Relaxed structures from a DFT study of these cases:
- a 2-atom Pd cluster on TiN(111), with a full layer of NH in the places of the next N
- a single Pd adatom on TiN(111), with a full layer of NH in the places of the next N
- a 3-atom Pd cluster on TiN(111), with a full layer of NH in the places of the next N
- a 4-atom Pd cluster on TiN(111), with a full layer of NH in the places of the next N
- a 5-atom Pd cluster on TiN(111), with a full layer of NH in the places of the next N
- a 6-atom Pd cluster on TiN(111), with a full layer of NH in the places of the next N

They can include metastable forms and reference structures, such as a clean host or a free molecule. Learned potentials proposed many of the starting structures, and made any amorphous part.

A slab (H12N48O12Pd5Ti48, net moment 0.9 μB), relaxed in PBEsol with the first 48 atoms held:
125
Lattice="10.3475 0 0 -5.1737 8.9612 0 0 0 28.9" pbc="T T F"
O 1.725 0 2
O 6.898 0 2
O -0.862 1.494 2
O 4.311 1.494 2
O 1.725 2.987 2
O 6.898 2.987 2
O -0.862 4.481 2
O 4.311 4.481 2
O -3.449 5.974 2
O 1.725 5.974 2
O -0.862 7.468 2
O 4.311 7.468 2
Ti 3.449 0 2.95
Ti 8.623 0 2.95
Ti 0.862 1.494 2.95
Ti 6.036 1.494 2.95
Ti -1.725 2.987 2.95
Ti 3.449 2.987 2.95
Ti 0.862 4.481 2.95
Ti 6.036 4.481 2.95
Ti -1.725 5.974 2.95
Ti 3.449 5.974 2.95
Ti -4.312 7.468 2.95
Ti 0.862 7.468 2.95
N 0 0 4.17
N 5.174 0 4.17
N 2.587 1.494 4.17
N 7.761 1.494 4.17
N 0 2.987 4.17
N 5.174 2.987 4.17
N -2.587 4.481 4.17
N 2.587 4.481 4.17
N 0 5.974 4.17
N 5.174 5.974 4.17
N -2.587 7.468 4.17
N 2.587 7.468 4.17
Ti 1.725 0 5.389
Ti 6.898 0 5.389
Ti -0.862 1.494 5.389
Ti 4.311 1.494 5.389
Ti 1.725 2.987 5.389
Ti 6.898 2.987 5.389
Ti -0.862 4.481 5.389
Ti 4.311 4.481 5.389
Ti -3.449 5.974 5.389
Ti 1.725 5.974 5.389
Ti -0.862 7.468 5.389
Ti 4.311 7.468 5.389
N 3.451 0.002 6.59
N 8.621 0.004 6.594
N 0.861 1.496 6.588
N 6.034 1.493 6.6
N 3.453 2.989 6.595
N 8.618 2.985 6.596
N 0.862 4.482 6.586
N 6.036 4.475 6.598
N -1.727 5.973 6.588
N 3.451 5.976 6.591
N -4.312 7.467 6.59
N 0.861 7.472 6.592
Ti 0.004 0.004 7.794
Ti 5.168 0.002 7.813
Ti 2.582 1.491 7.787
Ti 7.748 1.499 7.822
Ti 0.007 2.991 7.792
Ti 5.181 2.985 7.825
Ti -2.587 4.487 7.8
Ti 2.581 4.491 7.789
Ti -0.004 5.972 7.792
Ti 5.172 5.976 7.797
Ti -2.587 7.469 7.789
Ti 2.589 7.468 7.793
N 1.724 0.003 9.007
N 6.887 0.01 9.024
N -0.853 1.493 8.996
N 4.328 1.491 9.021
N 1.728 2.992 9.006
N -0.863 4.48 9.001
N 4.324 4.494 9.013
N 1.724 5.976 9.007
N 6.888 5.966 9.015
N -0.869 7.462 9.002
N 4.314 7.466 9.005
N 6.878 2.977 9.055
Ti 3.426 0.015 10.206
Ti 0.853 1.504 10.241
Ti -1.716 2.977 10.201
Ti 3.415 2.995 10.182
Ti 0.847 4.491 10.234
Ti -1.72 6.008 10.198
Ti 3.453 5.973 10.249
Ti -4.306 7.472 10.227
Ti 0.872 7.454 10.198
Ti 3.456 8.948 10.219
Ti 6.042 4.491 10.286
Ti 6.039 1.453 10.369
N 0.009 0.005 11.295
N 2.581 1.513 11.292
N 7.845 1.457 11.276
N -0.003 2.994 11.302
N 5.117 3.019 11.342
N 2.576 4.484 11.291
N -0.013 5.978 11.306
N 5.165 6.004 11.312
N -2.581 7.477 11.299
N 2.591 7.459 11.289
N -2.545 4.482 11.354
N -0.038 8.903 11.383
H 4.537 2.854 12.2
H -2.035 4.789 12.209
H -0.355 8.391 12.247
H 10.32 0.009 12.318
H 2.617 1.474 12.317
H 7.938 1.56 12.332
H -0.081 2.991 12.326
H 2.583 4.468 12.315
H 0.043 5.986 12.33
H 5.201 5.955 12.339
H -2.625 7.437 12.322
H 2.53 7.559 12.309
Pd 6.496 3.682 12.856
Pd 5.782 1.023 13.085
Pd 7.833 1.81 14.463
Pd 5.487 2.76 15.024
Pd 7.62 4.287 15.047

A slab (H12N48O12Pd6Ti48, net moment 1.1 μB), relaxed in r2SCAN+rVV10 with the first 48 atoms held:
126
Lattice="10.3475 0 0 -5.1737 8.9612 0 0 0 28.9" pbc="T T F"
O 1.725 0 2
O 6.898 0 2
O -0.862 1.494 2
O 4.311 1.494 2
O 1.725 2.987 2
O 6.898 2.987 2
O -0.862 4.481 2
O 4.311 4.481 2
O -3.449 5.974 2
O 1.725 5.974 2
O -0.862 7.468 2
O 4.311 7.468 2
Ti 3.449 0 2.95
Ti 8.623 0 2.95
Ti 0.862 1.494 2.95
Ti 6.036 1.494 2.95
Ti -1.725 2.987 2.95
Ti 3.449 2.987 2.95
Ti 0.862 4.481 2.95
Ti 6.036 4.481 2.95
Ti -1.725 5.974 2.95
Ti 3.449 5.974 2.95
Ti -4.312 7.468 2.95
Ti 0.862 7.468 2.95
N 0 0 4.17
N 5.174 0 4.17
N 2.587 1.494 4.17
N 7.761 1.494 4.17
N 0 2.987 4.17
N 5.174 2.987 4.17
N -2.587 4.481 4.17
N 2.587 4.481 4.17
N 0 5.974 4.17
N 5.174 5.974 4.17
N -2.587 7.468 4.17
N 2.587 7.468 4.17
Ti 1.725 0 5.389
Ti 6.898 0 5.389
Ti -0.862 1.494 5.389
Ti 4.311 1.494 5.389
Ti 1.725 2.987 5.389
Ti 6.898 2.987 5.389
Ti -0.862 4.481 5.389
Ti 4.311 4.481 5.389
Ti -3.449 5.974 5.389
Ti 1.725 5.974 5.389
Ti -0.862 7.468 5.389
Ti 4.311 7.468 5.389
N 0.86 1.492 6.608
N 6.039 1.493 6.603
N -1.724 2.989 6.611
N 3.449 2.99 6.603
N 0.86 4.481 6.611
N 6.036 4.484 6.608
N -1.723 5.972 6.611
N 3.45 5.977 6.607
N 0.865 7.467 6.608
N 6.033 7.467 6.607
N -1.726 8.959 6.603
N 3.451 8.959 6.607
Ti 0 0.004 7.834
Ti 2.582 1.496 7.817
Ti 7.764 1.487 7.813
Ti -0.004 2.984 7.829
Ti 5.178 2.99 7.817
Ti -2.588 4.485 7.829
Ti 2.59 4.487 7.812
Ti 0.004 5.973 7.829
Ti 5.177 5.973 7.834
Ti -2.594 7.467 7.813
Ti 2.584 7.466 7.835
Ti 0 8.956 7.817
N 4.312 1.494 8.988
N 1.71 2.982 9.038
N 6.901 3.002 9.038
N -0.862 4.481 9.048
N -0.851 7.458 9.038
N 4.311 7.468 9.037
N 1.721 0.006 9.051
N -0.847 1.499 9.06
N 4.319 4.481 9.051
N 1.713 5.985 9.06
N 6.895 5.959 9.06
N 1.721 8.955 9.051
Ti 3.441 0.001 10.224
Ti 6.039 1.486 10.225
Ti 3.454 2.994 10.224
Ti 8.635 0.012 10.267
Ti 8.624 2.973 10.295
Ti 0.874 4.489 10.296
Ti -1.738 5.98 10.296
Ti 3.433 5.979 10.267
Ti 6.041 7.452 10.265
Ti 0.879 1.489 10.359
Ti 6.023 4.469 10.36
Ti 0.858 7.485 10.358
N 5.152 0.045 11.344
N 2.637 1.491 11.342
N 7.765 1.503 11.324
N 5.146 2.944 11.342
N 2.576 4.479 11.324
N -2.581 7.46 11.324
N -0.001 3.002 11.363
N -2.574 4.474 11.364
N -0.012 5.967 11.363
N 5.149 5.999 11.396
N 2.621 7.478 11.395
N 5.166 8.928 11.395
H 4.578 0.232 12.244
H 3.083 1.889 12.245
H 5.268 2.362 12.246
H 7.604 1.452 12.338
H 2.703 4.364 12.338
H -2.548 7.626 12.339
H 0.011 3.031 12.383
H -2.556 4.449 12.383
H -0.042 5.965 12.382
H 5.161 6.319 12.374
H 2.884 7.312 12.376
H 4.89 8.779 12.376
Pd 1.444 0.979 13.121
Pd 5.288 4.241 13.118
Pd 1.02 8.246 13.123
Pd 3.832 0.103 14.162
Pd 5.758 1.792 14.168
Pd 3.333 2.615 14.165

A slab (H12N48O12Pd6Ti48), relaxed in r2SCAN+rVV10 with the first 48 atoms held:
126
Lattice="10.3475 0 0 -5.1737 8.9612 0 0 0 28.9" pbc="T T F"
O 1.725 0 2
O 6.898 0 2
O -0.862 1.494 2
O 4.311 1.494 2
O 1.725 2.987 2
O 6.898 2.987 2
O -0.862 4.481 2
O 4.311 4.481 2
O -3.449 5.974 2
O 1.725 5.974 2
O -0.862 7.468 2
O 4.311 7.468 2
Ti 3.449 0 2.95
Ti 8.623 0 2.95
Ti 0.862 1.494 2.95
Ti 6.036 1.494 2.95
Ti -1.725 2.987 2.95
Ti 3.449 2.987 2.95
Ti 0.862 4.481 2.95
Ti 6.036 4.481 2.95
Ti -1.725 5.974 2.95
Ti 3.449 5.974 2.95
Ti -4.312 7.468 2.95
Ti 0.862 7.468 2.95
N 0 0 4.17
N 5.174 0 4.17
N 2.587 1.494 4.17
N 7.761 1.494 4.17
N 0 2.987 4.17
N 5.174 2.987 4.17
N -2.587 4.481 4.17
N 2.587 4.481 4.17
N 0 5.974 4.17
N 5.174 5.974 4.17
N -2.587 7.468 4.17
N 2.587 7.468 4.17
Ti 1.725 0 5.389
Ti 6.898 0 5.389
Ti -0.862 1.494 5.389
Ti 4.311 1.494 5.389
Ti 1.725 2.987 5.389
Ti 6.898 2.987 5.389
Ti -0.862 4.481 5.389
Ti 4.311 4.481 5.389
Ti -3.449 5.974 5.389
Ti 1.725 5.974 5.389
Ti -0.862 7.468 5.389
Ti 4.311 7.468 5.389
N 3.451 0.004 6.608
N 8.624 -0.001 6.605
N 0.861 1.493 6.605
N 6.036 1.494 6.613
N 3.449 2.987 6.613
N 8.619 2.987 6.608
N 0.861 4.481 6.605
N 6.036 4.481 6.613
N -1.724 5.975 6.605
N 3.451 5.971 6.608
N -4.311 7.469 6.605
N 0.862 7.467 6.605
Ti 0 0 7.825
Ti 2.582 1.491 7.824
Ti 7.765 1.491 7.824
Ti 0.004 2.987 7.819
Ti 5.174 2.987 7.839
Ti -2.582 4.484 7.824
Ti 2.582 4.483 7.824
Ti 0 5.974 7.825
Ti 5.174 5.98 7.824
Ti -2.589 7.465 7.819
Ti 2.585 7.471 7.819
Ti 0 8.956 7.824
N 1.726 0.001 9.038
N 9.483 1.495 9.038
N -0.864 4.48 9.038
N 1.726 5.973 9.038
N -0.862 7.47 9.038
N 4.312 7.466 9.038
N 6.895 0.005 9.055
N 4.314 1.499 9.054
N 1.73 2.987 9.055
N 6.893 2.987 9.055
N 4.314 4.476 9.055
N 6.895 5.969 9.055
Ti 3.451 0.004 10.249
Ti 8.619 2.987 10.249
Ti 3.451 5.971 10.249
Ti 0.835 1.496 10.266
Ti 6.049 1.472 10.325
Ti 3.424 2.987 10.325
Ti 0.835 4.478 10.267
Ti 6.048 4.502 10.325
Ti -1.713 5.999 10.268
Ti 0.878 7.446 10.266
Ti -4.296 7.49 10.267
Ti 3.461 8.936 10.267
N 5.174 2.987 11.242
N -0.027 2.987 11.345
N 2.6 7.444 11.345
N -2.573 7.492 11.345
N 0 0 11.355
N 2.553 1.477 11.394
N 7.792 1.473 11.394
N -2.556 4.501 11.394
N 2.553 4.498 11.394
N 0 5.974 11.355
N 5.176 6.012 11.394
N 0.002 8.924 11.394
H 2.465 1.044 12.325
H 8.21 1.613 12.326
H 5.173 2.985 12.289
H -2.136 4.364 12.325
H 2.466 4.929 12.326
H 4.848 6.306 12.326
H -0.328 8.63 12.325
H 0.001 0.006 12.371
H 0.087 2.989 12.357
H 0.005 5.979 12.371
H -2.63 7.393 12.357
H 2.545 7.544 12.357
Pd 6.171 1.258 13.026
Pd 3.177 2.986 13.026
Pd 6.17 4.713 13.027
Pd 4.403 1.653 14.825
Pd 6.711 2.985 14.826
Pd 4.403 4.318 14.826

A slab (H12N48O12Pd6Ti48), relaxed in r2SCAN+rVV10 with the first 48 atoms held:
126
Lattice="10.3475 0 0 -5.1737 8.9612 0 0 0 28.9" pbc="T T F"
O 1.725 0 2
O 6.898 0 2
O -0.862 1.494 2
O 4.311 1.494 2
O 1.725 2.987 2
O 6.898 2.987 2
O -0.862 4.481 2
O 4.311 4.481 2
O -3.449 5.974 2
O 1.725 5.974 2
O -0.862 7.468 2
O 4.311 7.468 2
Ti 3.449 0 2.95
Ti 8.623 0 2.95
Ti 0.862 1.494 2.95
Ti 6.036 1.494 2.95
Ti -1.725 2.987 2.95
Ti 3.449 2.987 2.95
Ti 0.862 4.481 2.95
Ti 6.036 4.481 2.95
Ti -1.725 5.974 2.95
Ti 3.449 5.974 2.95
Ti -4.312 7.468 2.95
Ti 0.862 7.468 2.95
N 0 0 4.17
N 5.174 0 4.17
N 2.587 1.494 4.17
N 7.761 1.494 4.17
N 0 2.987 4.17
N 5.174 2.987 4.17
N -2.587 4.481 4.17
N 2.587 4.481 4.17
N 0 5.974 4.17
N 5.174 5.974 4.17
N -2.587 7.468 4.17
N 2.587 7.468 4.17
Ti 1.725 0 5.389
Ti 6.898 0 5.389
Ti -0.862 1.494 5.389
Ti 4.311 1.494 5.389
Ti 1.725 2.987 5.389
Ti 6.898 2.987 5.389
Ti -0.862 4.481 5.389
Ti 4.311 4.481 5.389
Ti -3.449 5.974 5.389
Ti 1.725 5.974 5.389
Ti -0.862 7.468 5.389
Ti 4.311 7.468 5.389
N 3.445 0 6.606
N 8.623 0 6.612
N 0.862 1.494 6.612
N 6.035 1.494 6.604
N -1.723 2.984 6.607
N 3.45 2.988 6.604
N 0.863 4.482 6.604
N 6.036 4.479 6.604
N -1.723 5.973 6.604
N 3.451 5.978 6.607
N -4.311 7.468 6.612
N 0.861 7.467 6.604
Ti 0 0 7.838
Ti 5.177 0 7.818
Ti 2.591 1.497 7.823
Ti 7.756 1.496 7.823
Ti 0.001 2.993 7.823
Ti 5.174 2.987 7.825
Ti -2.589 4.484 7.819
Ti 2.585 4.478 7.819
Ti 0 5.975 7.825
Ti 5.175 5.969 7.823
Ti -2.583 7.465 7.823
Ti 2.582 7.466 7.823
N 4.309 1.493 9.037
N 6.9 2.986 9.037
N -0.862 4.479 9.037
N 4.312 4.483 9.037
N 1.727 5.976 9.037
N -0.864 7.469 9.037
N 1.718 0 9.053
N 6.905 0 9.055
N -0.859 1.489 9.053
N 1.722 2.982 9.055
N -3.452 5.98 9.055
N 4.315 7.474 9.053
Ti 3.447 0.001 10.245
Ti -1.723 2.986 10.245
Ti 3.451 5.977 10.245
Ti 8.598 0.001 10.325
Ti 0.875 1.516 10.324
Ti 6.01 1.492 10.266
Ti 3.461 3.012 10.266
Ti 0.878 4.503 10.267
Ti 6.051 4.46 10.267
Ti -1.713 5.951 10.266
Ti -4.298 7.447 10.324
Ti 0.836 7.471 10.266
N 0 0.001 11.242
N 5.146 0.001 11.344
N -2.572 4.457 11.344
N 2.601 4.506 11.344
N 2.619 1.515 11.394
N 7.727 1.511 11.393
N 0.003 3.026 11.394
N 5.174 2.987 11.355
N 5.177 5.937 11.394
N 0 5.975 11.355
N -2.555 7.447 11.394
N 2.553 7.452 11.394
H 3.045 1.362 12.319
H 7.639 1.948 12.322
H -0.342 3.315 12.32
H 4.831 5.644 12.319
H 2.466 7.011 12.32
H -2.127 7.597 12.319
H -5.172 8.96 12.288
H 5.263 0 12.355
H 5.173 2.987 12.371
H 2.542 4.403 12.355
H -2.632 4.558 12.355
H -0.001 5.974 12.371
Pd 8.353 0 13.024
Pd 1.002 1.732 13.021
Pd -4.172 7.23 13.021
Pd 1.544 0 14.815
Pd -0.764 1.333 14.82
Pd 4.41 7.628 14.819

A slab (H12N48O12Pd6Ti48, net moment 1.5 μB), relaxed in RPBE with the first 48 atoms held:
126
Lattice="10.3475 0 0 -5.1737 8.9612 0 0 0 28.9" pbc="T T F"
O 1.725 0 2
O 6.898 0 2
O -0.862 1.494 2
O 4.311 1.494 2
O 1.725 2.987 2
O 6.898 2.987 2
O -0.862 4.481 2
O 4.311 4.481 2
O -3.449 5.974 2
O 1.725 5.974 2
O -0.862 7.468 2
O 4.311 7.468 2
Ti 3.449 0 2.95
Ti 8.623 0 2.95
Ti 0.862 1.494 2.95
Ti 6.036 1.494 2.95
Ti -1.725 2.987 2.95
Ti 3.449 2.987 2.95
Ti 0.862 4.481 2.95
Ti 6.036 4.481 2.95
Ti -1.725 5.974 2.95
Ti 3.449 5.974 2.95
Ti -4.312 7.468 2.95
Ti 0.862 7.468 2.95
N 0 0 4.17
N 5.174 0 4.17
N 2.587 1.494 4.17
N 7.761 1.494 4.17
N 0 2.987 4.17
N 5.174 2.987 4.17
N -2.587 4.481 4.17
N 2.587 4.481 4.17
N 0 5.974 4.17
N 5.174 5.974 4.17
N -2.587 7.468 4.17
N 2.587 7.468 4.17
Ti 1.725 0 5.389
Ti 6.898 0 5.389
Ti -0.862 1.494 5.389
Ti 4.311 1.494 5.389
Ti 1.725 2.987 5.389
Ti 6.898 2.987 5.389
Ti -0.862 4.481 5.389
Ti 4.311 4.481 5.389
Ti -3.449 5.974 5.389
Ti 1.725 5.974 5.389
Ti -0.862 7.468 5.389
Ti 4.311 7.468 5.389
N 3.448 -0.001 6.636
N 8.623 0 6.641
N 0.861 1.494 6.639
N 6.037 1.493 6.636
N -1.724 2.987 6.64
N 3.449 2.989 6.636
N 0.862 4.481 6.64
N 6.037 4.482 6.639
N -1.725 5.974 6.64
N 3.449 5.975 6.641
N -4.312 7.468 6.641
N 0.863 7.467 6.639
Ti -0.001 0.003 7.884
Ti 5.173 0.001 7.871
Ti 2.587 1.494 7.871
Ti 7.754 1.494 7.879
Ti -0.003 2.986 7.883
Ti 5.173 2.987 7.871
Ti -2.586 4.483 7.882
Ti 2.59 4.475 7.879
Ti 0.002 5.973 7.883
Ti 5.176 5.973 7.884
Ti -2.583 7.474 7.879
Ti 2.585 7.466 7.885
N 1.724 0 9.119
N 6.898 0 9.119
N -0.861 1.494 9.125
N 4.311 1.494 9.106
N 1.724 2.986 9.119
N 6.898 2.988 9.119
N -0.862 4.481 9.126
N 4.312 4.481 9.119
N 1.724 5.976 9.125
N 6.898 5.973 9.125
N -0.862 7.468 9.12
N 4.311 7.468 9.126
Ti 3.447 0.003 10.36
Ti 8.634 0.006 10.388
Ti 0.887 1.497 10.382
Ti 6.035 1.491 10.359
Ti -1.713 2.981 10.383
Ti 3.452 2.987 10.359
Ti 0.862 4.494 10.383
Ti 6.026 4.457 10.382
Ti -1.736 5.967 10.383
Ti 3.438 5.981 10.387
Ti 0.847 7.488 10.383
Ti 6.035 7.455 10.388
N 5.171 0.004 11.466
N 2.591 1.495 11.466
N 7.764 1.493 11.467
N 0.004 2.989 11.47
N 5.173 2.983 11.465
N 2.586 4.485 11.467
N 7.76 4.477 11.47
N -0.003 5.976 11.47
N 5.17 5.973 11.469
N -2.59 7.465 11.467
N 2.588 7.471 11.47
N -5.171 8.959 11.469
H 0.028 0.011 12.489
H 5.122 0.11 12.504
H 2.707 1.487 12.503
H 7.697 1.491 12.487
H 5.105 2.887 12.504
H 0.027 2.978 12.491
H 2.624 4.428 12.488
H 7.739 4.462 12.49
H 5.168 5.943 12.489
H -0.006 6.001 12.491
H -2.56 7.522 12.487
H 2.564 7.486 12.49
Pd 2.875 2.139 14.647
Pd 4.527 0.007 14.656
Pd 5.548 2.504 14.652
Pd 3.078 0.629 16.861
Pd 5.733 0.955 16.866
Pd 4.122 3.093 16.855

A slab (H12N48O12Pd6Ti48), relaxed in PBEsol with the first 48 atoms held:
126
Lattice="10.3475 0 0 -5.1737 8.9612 0 0 0 28.9" pbc="T T F"
O 1.725 0 2
O 6.898 0 2
O -0.862 1.494 2
O 4.311 1.494 2
O 1.725 2.987 2
O 6.898 2.987 2
O -0.862 4.481 2
O 4.311 4.481 2
O -3.449 5.974 2
O 1.725 5.974 2
O -0.862 7.468 2
O 4.311 7.468 2
Ti 3.449 0 2.95
Ti 8.623 0 2.95
Ti 0.862 1.494 2.95
Ti 6.036 1.494 2.95
Ti -1.725 2.987 2.95
Ti 3.449 2.987 2.95
Ti 0.862 4.481 2.95
Ti 6.036 4.481 2.95
Ti -1.725 5.974 2.95
Ti 3.449 5.974 2.95
Ti -4.312 7.468 2.95
Ti 0.862 7.468 2.95
N 0 0 4.17
N 5.174 0 4.17
N 2.587 1.494 4.17
N 7.761 1.494 4.17
N 0 2.987 4.17
N 5.174 2.987 4.17
N -2.587 4.481 4.17
N 2.587 4.481 4.17
N 0 5.974 4.17
N 5.174 5.974 4.17
N -2.587 7.468 4.17
N 2.587 7.468 4.17
Ti 1.725 0 5.389
Ti 6.898 0 5.389
Ti -0.862 1.494 5.389
Ti 4.311 1.494 5.389
Ti 1.725 2.987 5.389
Ti 6.898 2.987 5.389
Ti -0.862 4.481 5.389
Ti 4.311 4.481 5.389
Ti -3.449 5.974 5.389
Ti 1.725 5.974 5.389
Ti -0.862 7.468 5.389
Ti 4.311 7.468 5.389
N 0.861 1.491 6.595
N 6.04 1.493 6.589
N -1.723 2.99 6.598
N 3.448 2.991 6.589
N 0.859 4.481 6.598
N 6.034 4.484 6.595
N -1.723 5.971 6.598
N 3.45 5.978 6.595
N 0.866 7.468 6.595
N 6.032 7.467 6.594
N -1.727 8.958 6.589
N 3.452 8.959 6.594
Ti -0.001 0.002 7.817
Ti 2.586 1.497 7.796
Ti 7.767 1.488 7.79
Ti -0.002 2.984 7.809
Ti 5.177 2.986 7.796
Ti -2.588 4.484 7.809
Ti 2.589 4.489 7.79
Ti 0.004 5.974 7.809
Ti 5.175 5.974 7.817
Ti -2.595 7.465 7.79
Ti 2.586 7.467 7.817
Ti -0.003 8.959 7.796
N 1.721 0.004 9.019
N -0.846 1.498 9.029
N 4.312 1.494 8.956
N 1.71 2.982 9.003
N 6.901 3.003 9.003
N -0.862 4.481 9.016
N 4.316 4.482 9.019
N 1.713 5.986 9.029
N 6.894 5.958 9.029
N -0.851 7.457 9.003
N 4.311 7.468 9.012
N 1.723 8.957 9.019
Ti 8.639 0.016 10.23
Ti 6.042 1.487 10.171
Ti 3.452 2.995 10.17
Ti 3.427 5.98 10.23
Ti 6.042 7.446 10.229
Ti -1.733 8.96 10.171
Ti 0.877 1.49 10.303
Ti 8.625 2.971 10.255
Ti 0.875 4.49 10.255
Ti 6.026 4.47 10.304
Ti -1.74 5.981 10.256
Ti 0.858 7.483 10.304
N 5.15 0.048 11.304
N 2.641 1.49 11.303
N 7.768 1.506 11.283
N 5.144 2.942 11.303
N 0.001 3.004 11.316
N -2.573 4.472 11.316
N 2.572 4.481 11.283
N -0.015 5.967 11.316
N -2.58 7.456 11.283
N 5.142 5.988 11.369
N 2.615 7.489 11.368
N 5.178 8.927 11.368
H 4.5 0.242 12.19
H 3.132 1.952 12.191
H 5.299 2.287 12.192
H 7.541 1.437 12.3
H 0.041 3.005 12.345
H 2.746 4.317 12.299
H 7.755 4.437 12.345
H -0.035 6.002 12.344
H -2.529 7.688 12.3
H 5.16 6.324 12.352
H 2.891 7.311 12.354
H 4.885 8.775 12.354
Pd 1.484 0.974 12.989
Pd 5.266 4.207 12.985
Pd 1.004 8.279 12.99
Pd 3.831 0.084 14.04
Pd 5.775 1.795 14.046
Pd 3.321 2.622 14.043

A slab (H12N48O12Pd6Ti48, net moment 1.7 μB), relaxed in RPBE with the first 48 atoms held:
126
Lattice="10.3475 0 0 -5.1737 8.9612 0 0 0 28.9" pbc="T T F"
O 1.725 0 2
O 6.898 0 2
O -0.862 1.494 2
O 4.311 1.494 2
O 1.725 2.987 2
O 6.898 2.987 2
O -0.862 4.481 2
O 4.311 4.481 2
O -3.449 5.974 2
O 1.725 5.974 2
O -0.862 7.468 2
O 4.311 7.468 2
Ti 3.449 0 2.95
Ti 8.623 0 2.95
Ti 0.862 1.494 2.95
Ti 6.036 1.494 2.95
Ti -1.725 2.987 2.95
Ti 3.449 2.987 2.95
Ti 0.862 4.481 2.95
Ti 6.036 4.481 2.95
Ti -1.725 5.974 2.95
Ti 3.449 5.974 2.95
Ti -4.312 7.468 2.95
Ti 0.862 7.468 2.95
N 0 0 4.17
N 5.174 0 4.17
N 2.587 1.494 4.17
N 7.761 1.494 4.17
N 0 2.987 4.17
N 5.174 2.987 4.17
N -2.587 4.481 4.17
N 2.587 4.481 4.17
N 0 5.974 4.17
N 5.174 5.974 4.17
N -2.587 7.468 4.17
N 2.587 7.468 4.17
Ti 1.725 0 5.389
Ti 6.898 0 5.389
Ti -0.862 1.494 5.389
Ti 4.311 1.494 5.389
Ti 1.725 2.987 5.389
Ti 6.898 2.987 5.389
Ti -0.862 4.481 5.389
Ti 4.311 4.481 5.389
Ti -3.449 5.974 5.389
Ti 1.725 5.974 5.389
Ti -0.862 7.468 5.389
Ti 4.311 7.468 5.389
N 3.449 0.003 6.64
N 8.623 0 6.638
N 0.864 1.495 6.641
N 6.035 1.495 6.641
N -1.724 2.987 6.636
N 3.449 2.987 6.642
N 0.864 4.481 6.642
N 6.035 4.479 6.642
N -1.724 5.975 6.638
N 3.449 5.971 6.642
N -4.312 7.467 6.636
N 0.863 7.468 6.637
Ti 2.591 1.5 7.888
Ti 7.763 1.497 7.876
Ti -0.004 2.988 7.88
Ti 5.167 2.987 7.889
Ti -2.584 4.478 7.876
Ti 2.591 4.473 7.891
Ti 0.002 5.979 7.879
Ti 5.177 5.979 7.876
Ti -2.59 7.469 7.875
Ti 2.583 7.467 7.878
Ti -5.172 8.957 7.878
Ti 0.003 8.958 7.876
N -0.863 1.494 9.117
N 4.306 1.506 9.132
N 1.739 2.987 9.136
N 6.904 2.988 9.113
N -0.863 4.481 9.119
N 4.304 4.466 9.136
N -3.449 5.975 9.118
N 1.722 5.98 9.115
N -0.861 7.469 9.118
N 4.312 7.467 9.119
N -3.451 8.956 9.112
N 1.725 8.96 9.118
Ti 0.852 1.498 10.346
Ti -1.714 8.952 10.34
Ti 8.627 0.002 10.366
Ti 6.036 1.487 10.353
Ti -1.724 2.988 10.395
Ti 0.853 4.48 10.355
Ti 6.033 4.483 10.357
Ti -1.725 5.974 10.366
Ti 3.457 5.979 10.353
Ti -4.307 7.47 10.394
Ti 0.865 7.47 10.4
Ti 3.443 2.983 10.488
N 0.004 0.002 11.467
N 2.569 1.467 11.513
N 7.763 1.492 11.464
N -0.009 2.989 11.458
N 5.213 2.985 11.481
N -2.588 4.482 11.466
N 2.568 4.506 11.499
N 0.001 5.974 11.468
N 5.177 5.978 11.461
N -2.584 7.471 11.467
N 2.591 7.465 11.468
N 0.005 8.957 11.462
H 2.388 1.063 12.449
H -0.013 0.023 12.488
H 5.106 0.09 12.481
H 7.738 1.477 12.485
H 0.088 2.978 12.476
H 5.392 2.982 12.498
H -2.594 4.494 12.486
H 2.454 4.779 12.488
H 5.14 5.919 12.481
H -0.015 5.964 12.489
H -2.555 7.465 12.488
H 2.61 7.481 12.489
Pd 3.232 2.85 13.382
Pd 4.504 1.228 15.162
Pd 4.901 3.873 15.282
Pd 1.878 1.618 15.419
Pd 2.278 4.256 15.536
Pd 3.557 2.639 17.258
